Relaxed structures from a DFT study of Cp adsorbed on Co/Si-terminated CoSi2(110)

They can include metastable forms and reference structures, such as a clean host or a free molecule. Learned potentials proposed many of the starting structures, and made any amorphous part.

A slab (C5Co30H5Si60), relaxed in rev-vdW-DF2 with the first 54 atoms held:
100
Lattice="11.3475 0 0 -3.7825 10.6985 0 0 0 25" pbc="T T F"
Co 0 0 6
Si 6.935 0.446 6
Si 9.456 1.337 6
Co 5.043 1.783 6
Si 0.63 2.229 6
Si 3.152 3.12 6
Co -1.261 3.566 6
Si 5.674 4.012 6
Si 8.195 4.904 6
Co 3.783 5.349 6
Si -0.63 5.795 6
Si 1.891 6.687 6
Co -2.522 7.132 6
Si 4.413 7.578 6
Si 6.935 8.47 6
Co 2.522 8.915 6
Si -1.891 9.361 6
Si 0.63 10.253 6
Si 1.261 0.446 7.891
Co 8.195 0.892 7.891
Si 3.783 1.337 7.891
Si 6.304 2.229 7.891
Co 1.891 2.675 7.891
Si 8.826 3.12 7.891
Si 0 4.012 7.891
Co 6.935 4.458 7.891
Si 2.522 4.904 7.891
Si 5.043 5.795 7.891
Co 0.63 6.241 7.891
Si 7.565 6.687 7.891
Si -1.261 7.578 7.891
Co 5.674 8.024 7.891
Si 1.261 8.47 7.891
Si 3.782 9.361 7.891
Co -0.63 9.807 7.891
Si 6.304 10.253 7.891
Co 0 0 9.783
Si 6.935 0.446 9.783
Si 9.456 1.337 9.783
Co 5.043 1.783 9.783
Si 0.63 2.229 9.783
Si 3.152 3.12 9.783
Co -1.261 3.566 9.783
Si 5.674 4.012 9.783
Si 8.195 4.904 9.783
Co 3.783 5.349 9.783
Si -0.63 5.795 9.783
Si 1.891 6.687 9.783
Co -2.522 7.132 9.783
Si 4.413 7.578 9.783
Si 6.935 8.47 9.783
Co 2.522 8.915 9.783
Si -1.891 9.361 9.783
Si 0.63 10.253 9.783
Co 8.199 0.884 11.624
Co 0.613 6.253 11.623
Co 5.661 8.016 11.609
Co -0.626 9.799 11.611
Si 1.254 0.405 11.697
Si 3.802 1.293 11.668
Si 6.296 2.201 11.722
Co 1.891 2.663 11.718
Si 8.841 3.104 11.689
Si -0.015 4.03 11.692
Co 6.941 4.469 11.71
Si 2.496 4.939 11.666
Si 5 5.81 11.729
Si 7.571 6.724 11.692
Si -1.278 7.586 11.709
Si 1.273 8.476 11.689
Si 3.771 9.352 11.686
Si 6.308 10.237 11.705
Si 3.258 3.153 13.36
Si 6.964 0.46 13.539
Si 0.517 2.143 13.467
Si 5.743 4.041 13.517
Si 8.303 4.985 13.465
Si 1.843 6.706 13.535
Co 2.527 8.917 13.548
Si 9.418 1.301 13.573
Co -1.257 3.568 13.563
Si -0.594 5.836 13.583
Co -2.537 7.208 13.585
Si 4.441 7.587 13.556
Si 6.801 8.394 13.59
Si -1.77 9.42 13.585
Si 0.611 10.208 13.55
Co 7.574 10.612 13.581
Co 5.018 1.787 13.665
Co 3.742 5.324 13.669
C 3.822 2.541 15.37
C 3.305 3.988 15.371
C 5.687 4.024 15.512
C 5.255 2.588 15.564
C 4.444 4.859 15.565
H 3.183 1.748 15.762
H 2.308 4.194 15.765
H 5.814 1.841 16.128
H 6.57 4.338 16.073
H 4.403 5.791 16.129

A slab (C5Co30H5Si60), relaxed in rev-vdW-DF2 with the first 54 atoms held:
100
Lattice="11.3475 0 0 -3.7825 10.6985 0 0 0 25" pbc="T T F"
Co 0 0 6
Si 6.935 0.446 6
Si 9.456 1.337 6
Co 5.043 1.783 6
Si 0.63 2.229 6
Si 3.152 3.12 6
Co -1.261 3.566 6
Si 5.674 4.012 6
Si 8.195 4.904 6
Co 3.783 5.349 6
Si -0.63 5.795 6
Si 1.891 6.687 6
Co -2.522 7.132 6
Si 4.413 7.578 6
Si 6.935 8.47 6
Co 2.522 8.915 6
Si -1.891 9.361 6
Si 0.63 10.253 6
Si 1.261 0.446 7.891
Co 8.195 0.892 7.891
Si 3.783 1.337 7.891
Si 6.304 2.229 7.891
Co 1.891 2.675 7.891
Si 8.826 3.12 7.891
Si 0 4.012 7.891
Co 6.935 4.458 7.891
Si 2.522 4.904 7.891
Si 5.043 5.795 7.891
Co 0.63 6.241 7.891
Si 7.565 6.687 7.891
Si -1.261 7.578 7.891
Co 5.674 8.024 7.891
Si 1.261 8.47 7.891
Si 3.782 9.361 7.891
Co -0.63 9.807 7.891
Si 6.304 10.253 7.891
Co 0 0 9.783
Si 6.935 0.446 9.783
Si 9.456 1.337 9.783
Co 5.043 1.783 9.783
Si 0.63 2.229 9.783
Si 3.152 3.12 9.783
Co -1.261 3.566 9.783
Si 5.674 4.012 9.783
Si 8.195 4.904 9.783
Co 3.783 5.349 9.783
Si -0.63 5.795 9.783
Si 1.891 6.687 9.783
Co -2.522 7.132 9.783
Si 4.413 7.578 9.783
Si 6.935 8.47 9.783
Co 2.522 8.915 9.783
Si -1.891 9.361 9.783
Si 0.63 10.253 9.783
Co 8.184 0.884 11.61
Co 1.895 2.666 11.613
Co 6.937 4.45 11.624
Co -0.646 9.819 11.623
Si 1.244 0.452 11.709
Si 3.795 1.343 11.688
Si 6.293 2.22 11.685
Si 8.83 3.106 11.705
Si -0.008 3.973 11.698
Si 2.541 4.86 11.667
Si 5.034 5.766 11.722
Co 0.632 6.23 11.717
Si 7.581 6.67 11.69
Si -1.276 7.596 11.693
Co 5.679 8.034 11.709
Si 1.237 8.505 11.666
Si 3.74 9.377 11.729
Si 6.311 10.289 11.692
Si 1.998 6.72 13.361
Co 5.049 1.784 13.548
Si 3.131 3.075 13.55
Si 5.702 4.026 13.539
Si -0.741 5.715 13.466
Si 4.484 7.607 13.518
Si 7.04 8.545 13.464
Si 0.584 10.271 13.535
Co -0.011 0.066 13.585
Si 6.965 0.454 13.556
Si 9.333 1.266 13.586
Si 0.741 2.283 13.581
Co 10.092 3.489 13.582
Si 8.154 4.87 13.572
Co -2.518 7.135 13.565
Si -1.851 9.399 13.583
Co 3.756 5.353 13.666
Co 2.483 8.89 13.669
C 2.566 6.107 15.371
C 2.045 7.552 15.372
C 4.426 7.596 15.513
C 3.998 6.159 15.564
C 3.18 8.427 15.567
H 1.93 5.313 15.766
H 1.047 7.757 15.764
H 4.561 5.414 16.127
H 5.308 7.912 16.075
H 3.137 9.359 16.129

A slab (C5Co30H5Si60), relaxed in rev-vdW-DF2 with the first 54 atoms held:
100
Lattice="11.3475 0 0 -3.7825 10.6985 0 0 0 25" pbc="T T F"
Co 0 0 6
Si 6.935 0.446 6
Si 9.456 1.337 6
Co 5.043 1.783 6
Si 0.63 2.229 6
Si 3.152 3.12 6
Co -1.261 3.566 6
Si 5.674 4.012 6
Si 8.195 4.904 6
Co 3.783 5.349 6
Si -0.63 5.795 6
Si 1.891 6.687 6
Co -2.522 7.132 6
Si 4.413 7.578 6
Si 6.935 8.47 6
Co 2.522 8.915 6
Si -1.891 9.361 6
Si 0.63 10.253 6
Si 1.261 0.446 7.891
Co 8.195 0.892 7.891
Si 3.783 1.337 7.891
Si 6.304 2.229 7.891
Co 1.891 2.675 7.891
Si 8.826 3.12 7.891
Si 0 4.012 7.891
Co 6.935 4.458 7.891
Si 2.522 4.904 7.891
Si 5.043 5.795 7.891
Co 0.63 6.241 7.891
Si 7.565 6.687 7.891
Si -1.261 7.578 7.891
Co 5.674 8.024 7.891
Si 1.261 8.47 7.891
Si 3.782 9.361 7.891
Co -0.63 9.807 7.891
Si 6.304 10.253 7.891
Co 0 0 9.783
Si 6.935 0.446 9.783
Si 9.456 1.337 9.783
Co 5.043 1.783 9.783
Si 0.63 2.229 9.783
Si 3.152 3.12 9.783
Co -1.261 3.566 9.783
Si 5.674 4.012 9.783
Si 8.195 4.904 9.783
Co 3.783 5.349 9.783
Si -0.63 5.795 9.783
Si 1.891 6.687 9.783
Co -2.522 7.132 9.783
Si 4.413 7.578 9.783
Si 6.935 8.47 9.783
Co 2.522 8.915 9.783
Si -1.891 9.361 9.783
Si 0.63 10.253 9.783
Co 8.201 0.885 11.626
Co 1.89 2.682 11.643
Co 6.931 4.472 11.629
Co 0.624 6.229 11.619
Co 5.695 8.028 11.597
Si 1.232 0.481 11.697
Si 3.79 1.359 11.688
Si 6.309 2.235 11.688
Si 8.824 3.125 11.69
Si -0.022 4.008 11.693
Si 2.532 4.917 11.708
Si 5.029 5.813 11.703
Si 7.601 6.687 11.733
Si -1.266 7.53 11.7
Si 1.281 8.442 11.688
Si 3.794 9.344 11.694
Co -0.646 9.8 11.73
Si 6.331 10.271 11.73
Si -2.025 9.314 13.371
Si 0.783 10.29 13.434
Si 9.423 1.321 13.543
Si 0.624 2.266 13.53
Si 3.152 3.136 13.549
Si 6.831 8.431 13.521
Si 6.985 0.444 13.565
Co 5.064 1.809 13.557
Co 10.066 3.563 13.554
Si 5.695 4.061 13.553
Si 8.149 4.896 13.555
Co 3.774 5.392 13.575
Si -0.593 5.775 13.553
Si 1.805 6.657 13.573
Si 4.523 7.603 13.605
Co 2.561 8.869 13.558
Co -2.519 7.154 13.7
Co -3.769 10.687 13.698
C -1.737 8.611 15.359
C -2.254 10.034 15.368
H 2.218 0.17 15.506
H -0.672 8.409 15.492
C 8.559 7.798 15.934
C 7.768 9.975 15.95
H 10.974 0.142 16.269
H 8.682 6.765 16.258
C 7.482 8.637 16.296
H 6.556 8.298 16.757

A slab (C5Co30H5Si60), relaxed in rev-vdW-DF2 with the first 54 atoms held:
100
Lattice="11.3475 0 0 -3.7825 10.6985 0 0 0 25" pbc="T T F"
Co 0 0 6
Si 6.935 0.446 6
Si 9.456 1.337 6
Co 5.043 1.783 6
Si 0.63 2.229 6
Si 3.152 3.12 6
Co -1.261 3.566 6
Si 5.674 4.012 6
Si 8.195 4.904 6
Co 3.783 5.349 6
Si -0.63 5.795 6
Si 1.891 6.687 6
Co -2.522 7.132 6
Si 4.413 7.578 6
Si 6.935 8.47 6
Co 2.522 8.915 6
Si -1.891 9.361 6
Si 0.63 10.253 6
Si 1.261 0.446 7.891
Co 8.195 0.892 7.891
Si 3.783 1.337 7.891
Si 6.304 2.229 7.891
Co 1.891 2.675 7.891
Si 8.826 3.12 7.891
Si 0 4.012 7.891
Co 6.935 4.458 7.891
Si 2.522 4.904 7.891
Si 5.043 5.795 7.891
Co 0.63 6.241 7.891
Si 7.565 6.687 7.891
Si -1.261 7.578 7.891
Co 5.674 8.024 7.891
Si 1.261 8.47 7.891
Si 3.782 9.361 7.891
Co -0.63 9.807 7.891
Si 6.304 10.253 7.891
Co 0 0 9.783
Si 6.935 0.446 9.783
Si 9.456 1.337 9.783
Co 5.043 1.783 9.783
Si 0.63 2.229 9.783
Si 3.152 3.12 9.783
Co -1.261 3.566 9.783
Si 5.674 4.012 9.783
Si 8.195 4.904 9.783
Co 3.783 5.349 9.783
Si -0.63 5.795 9.783
Si 1.891 6.687 9.783
Co -2.522 7.132 9.783
Si 4.413 7.578 9.783
Si 6.935 8.47 9.783
Co 2.522 8.915 9.783
Si -1.891 9.361 9.783
Si 0.63 10.253 9.783
Si 2.413 4.856 11.522
Co 8.134 0.842 11.621
Co 1.921 2.651 11.595
Co -0.623 9.804 11.636
Si 6.282 10.332 11.643
Si 1.285 0.454 11.683
Si 3.795 1.333 11.686
Si 6.294 2.222 11.693
Si 8.807 3.053 11.668
Si 0.003 3.97 11.676
Si 5.02 5.842 11.682
Co 0.591 6.228 11.659
Si 7.584 6.665 11.697
Si -1.295 7.584 11.737
Co 5.744 8.064 11.716
Si 1.239 8.435 11.68
Si 3.772 9.315 11.707
Co 6.918 4.458 11.775
Co 3.314 5.595 13.342
Si 7.102 8.709 13.381
Co -0.052 0.235 13.533
Co 5.028 1.815 13.518
Co -1.152 3.316 13.515
Si 0.672 10.19 13.547
Si 6.869 0.317 13.576
Si 9.221 1.232 13.603
Si 3.13 3.267 13.584
Si 5.388 4.248 13.574
Si 8.333 4.71 13.57
Si -0.714 5.684 13.56
Si 4.604 7.478 13.617
Co 2.538 8.656 13.553
Si -1.847 9.494 13.594
Si 0.922 2.341 13.654
Co 8.734 7.181 13.651
Si 1.41 6.677 13.9
C 6.002 5.248 15.135
C 5.772 6.816 15.091
C 7.175 7.44 15.174
C 7.525 5.039 15.292
C 8.159 6.4 15.431
H 7.277 8.335 15.805
H 5.462 4.835 16.003
H 5.232 7.115 16.007
H 7.805 4.307 16.061
H 8.986 6.559 16.129
